Relaxed crystal structures

NiGaSi (P4/nmm), relaxed in r2SCAN:
{"group": "P4/nmm", "origin": 2, "cell": {"a": 3.866, "c": 5.54}, "sites": [["Ni", "2c", 0.25, 0.25, 0.2747], ["Ga", "2a", 0.75, 0.25, 0], ["Si", "2b", 0.75, 0.25, 0.5]]}

NiGaSi (R-3m), relaxed in r2SCAN:
{"group": "R-3m", "cell": {"a": 3.865, "c": 19.203}, "sites": [["Ni", "6c", 0, 0, 0.2562], ["Si", "6c", 0, 0, 0.3748], ["Ga", "6c", 0, 0, 0.1261]]}

NiGaSi (P4/mbm), relaxed in r2SCAN:
{"group": "P4/mbm", "cell": {"a": 5.639, "c": 4.958}, "sites": [["Ni", "4e", 0, 0, 0.2359], ["Si", "4g", 0.1516, 0.6516, 0], ["Ga", "4h", 0.3193, 0.8193, 0.5]]}
